Relaxed structures from a DFT study of these cases:
- an O vacancy with added F near the interface of amorphous Al2O3 on amorphous In3GaZn2O8
- an O vacancy near the interface of amorphous Al2O3 on amorphous In3GaZn2O8

They can include metastable forms and reference structures, such as a clean host or a free molecule. Learned potentials proposed many of the starting structures, and made any amorphous part.

A periodic cell (Al52FGa10In30O157Zn20, charge +1), relaxed in HSE06:
270
Lattice="11 0 0 0 11 0 0 0 26.1985" pbc="T T T"
O 0.308 10.122 0.216
O 7.534 9.503 0.269
In 8.261 3.525 0.397
In 2.573 3.845 0.59
O 5.563 7.215 0.623
Zn 6.83 0.227 0.804
Zn 3.554 0.418 0.753
O 9.208 5.227 0.972
Ga 5.743 5.331 1.03
O 5.989 3.234 1.15
In 3.495 7.54 1.089
O 1.339 7.789 1.121
In 9.386 9.185 1.09
In 0.055 6.128 1.242
O 3.874 5.281 1.42
Zn 0.054 2.484 1.571
O 3.261 9.745 1.732
O 9.195 2.313 1.778
O 3.294 2.097 1.914
Zn 1.331 9.748 1.964
O 1.048 4.081 2.124
O 9.434 7.561 2.408
O 5.814 0.147 2.471
O 0.845 0.88 2.571
Zn 8.471 5.761 2.682
O 8.885 10.541 2.668
In 5.35 2.166 2.77
O 6.522 5.684 2.771
O 3.972 7.372 3.147
Zn 4.144 5.214 3.408
Ga 10.376 0.163 3.532
Ga 2.337 1.601 3.467
O 0.624 6.635 3.517
In 4.312 9.567 3.537
Zn 8.91 2.681 3.642
O 0.284 9.505 3.686
O 9.489 4.513 3.935
O 7.167 1.956 3.958
In 0.729 4.626 4.103
Ga 10.228 7.805 4.08
O 4.703 3.525 4.212
O 6.147 8.985 4.225
In 7.304 10.733 4.239
O 3.443 0.381 4.304
Zn 2.361 7.221 4.26
In 6.396 6.955 4.52
O 1.753 2.792 4.745
O 10.059 1.424 4.808
O 2.712 5.385 4.825
O 8.506 7.084 4.987
O 2.947 8.771 5.289
Zn 1.172 9.5 5.487
In 6.228 2.738 5.631
O 6.943 4.773 5.736
O 8.771 10.04 5.711
In 8.986 5.118 5.897
O 10.833 7.995 5.87
O 6.231 0.468 5.973
Zn 4.206 0.43 6.083
O 0.13 4.781 6.136
In 3.184 3.935 6.166
O 5.217 6.821 6.227
Zn 0.599 2.693 6.298
O 4.413 2.326 6.613
In 9.719 0.532 6.781
F 7.972 2.648 6.816
In 8.885 8.276 6.904
Zn 0.42 6.48 7.044
O 0.679 10.59 6.985
In 3.942 8.157 7.103
Zn 5.942 5.367 7.31
O 10.309 2.319 7.588
O 9.4 6.28 7.635
O 4.314 10.194 7.598
O 2.01 2.997 7.709
O 1.79 7.661 7.857
O 7.143 8.662 7.955
In 6.48 10.72 7.959
O 4.219 4.667 8.058
Ga 0.868 9.321 8.282
O 8.435 0.44 8.487
In 3.923 2.495 8.67
O 10.136 8.922 8.801
O 5.971 1.668 8.889
In 7.851 2.643 8.941
O 6.878 4.688 8.914
O 4.393 7.921 9.191
In 0.365 2.915 9.252
Zn 8.653 5.485 9.273
Zn 2.252 7.412 9.824
O 1.841 9.518 9.834
In 3.976 10.001 9.808
O 3.28 0.957 9.89
O 9.422 3.754 9.865
In 6.55 8.085 9.865
In 4.805 5.152 10.036
O 6.084 10.12 10.149
O 10.921 1.094 10.222
In 9.202 0.034 10.383
O 8.467 7.097 10.416
Ga 10.112 7.946 10.395
O 1.788 3.717 10.462
Zn 1.584 0.327 10.668
O 4.561 3.193 10.678
O 0.504 6.828 10.678
Zn 5.883 1.559 10.883
O 7.931 1.626 10.975
O 3.189 6.246 11.057
O 5.978 6.453 11.126
Ga 2.975 2.79 11.621
O 9.806 9.419 11.562
In 1.38 5.285 11.92
In 9.119 2.968 12.021
O 3.712 9.481 11.989
Zn 7.804 6.401 12.189
O 2.093 1.306 12.285
In 4.459 7.424 12.29
O 10.802 3.951 12.522
O 5.317 1.177 12.677
O 7.915 4.559 12.709
O 6.207 8.495 12.723
Zn 5.484 10.283 12.797
O 2.899 4.107 12.885
O 10.02 1.338 13.289
Ga 9.905 8.914 13.358
O 8.663 7.547 13.55
Ga 0.844 1.416 13.601
In 2.454 9.398 13.65
O 0.61 8.338 13.754
O 3.398 7.491 14.008
O 0.87 5.637 14.062
Ga 5.902 1.973 14.201
O 5.655 3.816 14.29
Al 10.949 4.184 14.251
O 7.721 2.377 14.421
Al 7.457 4.179 14.361
Zn 3.83 4.417 14.44
O 1.349 10.918 14.541
In 7.097 8.496 14.612
O 6.341 10.449 14.675
O 0.934 2.827 14.769
O 9.409 9.911 14.85
Al 0.729 7.067 14.987
In 9.16 1.056 15.229
O 9.455 4.429 15.194
O 7.262 5.655 15.419
O 3.067 9.361 15.71
O 5.257 1.553 15.937
O 4.037 5.758 15.926
O 10.188 7.24 15.889
Al 3.63 7.616 15.861
Al 8.944 5.97 16.016
O 5.61 7.664 15.956
O 1.916 6.879 16.236
Al 1.826 10.504 16.25
Al 6.147 0.047 16.303
O 3.013 3.516 16.29
Al 9.751 8.947 16.338
Al 5.741 5.848 16.441
Al 1.227 2.622 16.547
O 8.062 8.444 16.633
O 10.382 2.046 16.71
Al 2.366 5.185 16.706
O 7.826 0.397 16.79
O 2.066 1.116 16.863
O 0.288 9.709 16.923
Al 4.542 2.852 16.962
O 0.646 4.326 17.007
Al 9.764 3.61 17.332
O 5.715 4.176 17.258
O 5.492 9.838 17.4
Al 6.519 8.268 17.507
O 8.879 5.195 17.61
O 8.031 2.904 17.797
O 3.845 7.75 17.867
O 6.591 6.415 17.99
Al 7.248 4.461 18.137
O 2.585 10.25 18.213
Al 7.903 1.251 18.333
Al 4.078 9.402 18.346
O 4.189 2.019 18.45
O 2.527 5.311 18.453
Al 2.53 1.123 18.699
O 1.418 2.585 18.74
Al 0.826 9.629 18.659
Al 2.685 6.973 18.945
Al 1.08 4.387 19.073
O 6.457 0.64 19.165
O 10.2 3.52 19.15
O 1.308 8.017 19.165
O 9.313 0.906 19.349
O 6.798 8.565 19.257
O 10.134 9.119 19.254
O 0.779 0.229 19.523
Al 10.869 1.872 19.486
O 0.032 5.78 19.457
Al 7.19 6.837 19.706
O 7.465 4.764 19.886
Al 9.412 5.071 19.915
Al 10.641 7.467 19.905
Al 5.048 1.573 19.965
O 8.903 6.839 20.017
O 4.51 9.398 20.137
Al 9.453 10.379 20.245
Al 6.355 10.03 20.287
O 3.32 0.908 20.402
O 3.416 6.813 20.54
O 1.835 4.326 20.873
O 5.912 6.436 20.888
O 5.864 2.878 20.967
O 7.949 10.248 21.063
O 0.433 1.93 21.226
Al 6.104 4.681 21.322
Al 4.802 7.81 21.289
Al 0.933 0.22 21.418
O 5.541 0.408 21.385
O 2.049 9.856 21.546
Al 3.765 10.51 21.477
O 9.78 4.687 21.617
Al 2.914 5.528 21.625
O 0.11 7.477 21.621
O 10.391 10.441 21.712
O 6.136 8.842 21.97
Al 1.351 3.12 22.055
O 4.333 4.622 22.221
Al 6.466 1.728 22.284
Al 1.664 8.183 22.378
Al 0.069 5.792 22.499
O 3.594 8.306 22.573
O 8.127 2.312 22.673
Al 7.529 9.616 22.651
O 7.146 4.877 22.834
O 1.849 6.334 22.773
Al 8.77 4.09 22.94
O 2.729 2.444 23.002
O 0.592 4.067 23.279
O 3.943 10.946 23.291
O 0.965 0.451 23.416
Al 10.427 10.048 23.409
Al 4.112 3.425 23.502
O 8.952 8.947 23.475
O 7.011 0.127 23.57
O 5.551 2.402 23.688
O 9.832 5.936 23.786
Al 2.6 0.883 23.855
O 0.707 8.845 23.858
O 4.993 6.498 24.109
Al 8.472 1.504 24.241
Al 6.53 5.796 24.235
Al 4.121 7.961 24.199
Al 5.38 10.855 24.332
Al 9.237 7.424 24.414
O 9.788 0.355 24.552
O 9.29 3.398 24.579
O 7.54 7.149 24.838
O 5.367 9.151 24.81
Al 0.021 3.895 24.906
Al 0.477 0.656 25.334
O 3.993 3.434 25.288
O 2.803 8.115 25.342
O 2.293 0.66 25.533
Al 5.67 2.632 25.588
O 6.567 4.645 25.584
Al 1.002 8.482 25.611
O 7.43 1.817 25.66
O 5.155 0.8 25.831
O 0.397 2.378 25.821
O 10.238 7.809 25.824
Al 6.525 8.244 25.803
O 0.999 5.004 25.874

A periodic cell (Al52Ga10In30O158Zn20), relaxed in r2SCAN:
270
Lattice="11 0 0 0 11 0 0 0 26.1985" pbc="T T T"
O 7.519 9.515 0.24
O 0.31 10.121 0.198
In 8.208 3.519 0.448
In 2.53 3.814 0.595
O 5.526 7.199 0.599
Zn 6.87 0.258 0.823
Zn 3.559 0.414 0.771
O 9.188 5.212 0.973
Ga 5.705 5.305 1.022
In 3.463 7.513 1.088
O 1.316 7.803 1.125
In 9.381 9.187 1.062
O 5.955 3.203 1.161
In 0.034 6.13 1.286
O 3.833 5.263 1.414
Zn 0.016 2.486 1.596
O 3.247 9.737 1.72
O 9.164 2.275 1.797
O 3.261 2.098 1.908
Zn 1.317 9.74 1.964
O 1.007 4.07 2.144
O 9.416 7.546 2.356
O 5.815 0.154 2.454
O 0.826 0.861 2.554
O 8.839 10.577 2.591
O 6.513 5.648 2.699
Zn 8.449 5.749 2.705
In 5.3 2.166 2.829
O 3.937 7.335 3.147
Zn 4.08 5.22 3.419
Ga 10.327 0.152 3.494
Ga 2.305 1.596 3.468
O 0.581 6.621 3.509
In 4.286 9.544 3.538
O 0.227 9.489 3.646
Zn 8.865 2.684 3.657
O 7.121 1.99 3.989
O 9.436 4.5 3.963
In 0.654 4.605 4.138
Ga 10.164 7.778 4.065
O 6.145 8.959 4.17
In 7.268 10.735 4.201
O 3.518 0.44 4.258
O 4.637 3.552 4.25
Zn 2.322 7.209 4.275
In 6.337 6.913 4.48
O 10.05 1.427 4.784
O 1.705 2.752 4.766
O 2.613 5.37 4.822
O 8.51 7.055 4.911
O 2.877 8.831 5.212
Zn 1.098 9.484 5.445
O 8.832 9.97 5.527
O 6.744 5.032 5.565
In 6.28 2.825 5.722
O 10.827 7.968 5.86
O 6.273 0.441 5.988
In 8.848 4.962 5.986
Zn 4.242 0.429 6.054
In 3.175 3.893 6.13
O 4.924 6.883 6.053
O 0.074 4.702 6.188
Zn 0.538 2.68 6.333
O 4.429 2.292 6.606
In 9.753 0.422 6.672
O 7.985 3.172 6.84
In 8.829 8.209 6.781
Zn 0.364 6.431 7.034
O 0.692 10.557 6.975
In 3.809 8.207 7.084
Zn 5.775 5.568 7.176
O 9.38 6.279 7.623
O 4.25 10.225 7.603
O 10.288 2.166 7.666
O 1.995 2.922 7.701
O 7.077 8.6 7.763
O 1.723 7.644 7.855
O 4.212 4.62 8.016
In 6.455 10.645 7.957
Ga 0.845 9.302 8.295
O 8.483 0.25 8.373
In 8.174 2.38 8.718
In 3.996 2.497 8.661
O 6.098 1.683 8.858
O 6.629 5.713 8.879
O 10.121 8.973 8.903
Zn 8.579 5.469 9.232
O 4.302 7.856 9.163
In 0.431 2.908 9.255
In 6.552 7.813 9.653
O 9.387 3.779 9.802
Zn 2.277 7.415 9.829
O 1.865 9.545 9.818
In 4.02 9.985 9.835
O 3.359 1.003 9.975
In 4.769 5.258 10.016
O 6.134 9.925 10.046
O 10.927 1.114 10.285
In 9.293 10.859 10.285
Ga 10.141 7.868 10.431
O 1.892 3.669 10.453
O 8.506 7.046 10.462
O 4.675 3.252 10.645
Zn 1.611 0.328 10.665
O 0.554 6.773 10.657
Zn 6.033 1.7 10.842
O 8.047 1.514 10.87
O 3.196 6.271 11.11
O 5.972 6.426 11.321
Ga 3.103 2.696 11.588
O 9.887 9.353 11.602
In 9.167 2.902 11.942
In 1.457 5.233 11.916
O 3.736 9.501 11.987
Zn 7.799 6.359 12.21
O 2.142 1.251 12.305
In 4.511 7.456 12.357
O 10.837 3.926 12.48
O 5.367 1.225 12.601
O 7.961 4.487 12.684
Zn 5.536 10.342 12.728
O 6.234 8.592 12.784
O 2.946 4.006 12.878
O 10.033 1.324 13.288
Ga 9.916 8.849 13.375
Ga 0.858 1.412 13.58
O 8.675 7.476 13.597
In 2.457 9.432 13.638
O 0.633 8.322 13.77
O 3.368 7.509 14.022
O 0.914 5.603 14.073
Ga 5.928 1.911 14.21
Al 10.953 4.165 14.214
O 5.67 3.769 14.279
Al 7.464 4.139 14.334
Zn 3.86 4.397 14.419
O 7.735 2.346 14.453
In 7.141 8.579 14.625
O 1.317 10.916 14.56
O 6.367 10.565 14.673
O 0.938 2.818 14.758
O 9.385 9.866 14.854
Al 0.76 7.046 14.987
In 9.181 1.028 15.231
O 9.48 4.415 15.19
O 7.262 5.622 15.396
O 3.084 9.383 15.72
O 4.047 5.756 15.894
O 10.217 7.226 15.899
Al 3.641 7.631 15.858
O 5.621 7.676 15.943
O 5.249 1.562 15.963
Al 8.944 5.971 15.978
Al 6.156 0.074 16.332
O 3.012 3.514 16.288
O 1.931 6.888 16.256
Al 1.829 10.51 16.255
Al 5.752 5.85 16.413
Al 9.768 8.927 16.357
Al 1.235 2.622 16.532
O 10.398 2.037 16.721
Al 2.378 5.185 16.691
O 8.075 8.428 16.651
O 7.85 0.371 16.816
O 2.076 1.121 16.87
O 0.291 9.716 16.932
Al 4.538 2.862 16.969
O 0.653 4.325 17.009
Al 9.766 3.618 17.3
O 5.706 4.186 17.257
O 5.495 9.839 17.397
Al 6.519 8.265 17.504
O 8.874 5.202 17.585
O 8.027 2.902 17.776
O 3.857 7.751 17.866
O 6.588 6.418 17.98
Al 7.249 4.462 18.121
O 2.585 10.254 18.227
Al 7.907 1.257 18.341
Al 4.08 9.406 18.345
O 2.541 5.306 18.446
O 4.183 2.035 18.464
Al 2.527 1.132 18.71
Al 0.828 9.637 18.67
O 1.42 2.59 18.757
Al 2.686 6.971 18.936
O 10.189 3.523 19.133
Al 1.08 4.39 19.058
O 6.45 0.642 19.158
O 1.308 8.018 19.16
O 6.802 8.569 19.255
O 10.128 9.123 19.256
O 9.304 0.916 19.369
O 0.029 5.785 19.436
O 0.772 0.237 19.529
Al 10.861 1.882 19.487
Al 7.187 6.837 19.698
O 7.467 4.758 19.875
Al 9.411 5.065 19.903
Al 10.636 7.466 19.898
Al 5.045 1.577 19.974
O 8.899 6.838 20.017
O 4.507 9.394 20.137
Al 6.35 10.031 20.285
Al 9.443 10.381 20.253
O 3.308 0.913 20.416
O 3.403 6.816 20.54
O 1.811 4.336 20.878
O 5.902 6.429 20.872
O 5.874 2.868 20.971
O 7.939 10.251 21.071
O 0.411 1.938 21.235
Al 6.101 4.673 21.31
Al 4.796 7.803 21.29
Al 0.925 0.229 21.43
O 5.532 0.399 21.382
O 2.035 9.853 21.533
Al 3.755 10.506 21.483
O 9.788 4.678 21.605
Al 2.906 5.527 21.624
O 0.104 7.471 21.616
O 10.384 10.441 21.72
O 6.134 8.823 21.972
Al 1.334 3.125 22.064
O 4.327 4.614 22.198
Al 6.469 1.709 22.301
Al 1.657 8.187 22.376
Al 0.065 5.788 22.5
O 3.587 8.315 22.569
O 8.131 2.313 22.673
Al 7.515 9.615 22.661
O 7.142 4.88 22.823
O 1.845 6.334 22.782
Al 8.77 4.104 22.94
O 2.723 2.449 22.992
O 0.58 4.068 23.298
O 3.934 10.944 23.296
O 0.968 0.459 23.419
Al 10.414 10.051 23.419
Al 4.105 3.432 23.499
O 8.941 8.943 23.48
O 6.983 0.124 23.564
O 5.546 2.413 23.686
O 9.798 5.919 23.77
O 0.702 8.849 23.848
Al 2.602 0.897 23.866
O 4.965 6.468 24.072
Al 6.508 5.781 24.231
Al 4.106 7.939 24.196
Al 8.5 1.552 24.262
Al 5.366 10.835 24.348
Al 9.209 7.411 24.412
O 9.787 0.365 24.561
O 9.274 3.391 24.586
O 7.514 7.135 24.842
O 5.348 9.129 24.804
Al 10.998 3.911 24.93
Al 0.479 0.665 25.35
O 3.966 3.428 25.284
O 2.779 8.093 25.327
O 2.295 0.68 25.547
Al 5.644 2.621 25.593
O 6.529 4.614 25.569
Al 0.989 8.469 25.603
O 7.423 1.808 25.667
O 5.14 0.795 25.83
O 0.391 2.392 25.841
O 10.23 7.799 25.8
Al 6.508 8.241 25.815
O 0.976 5.032 25.883
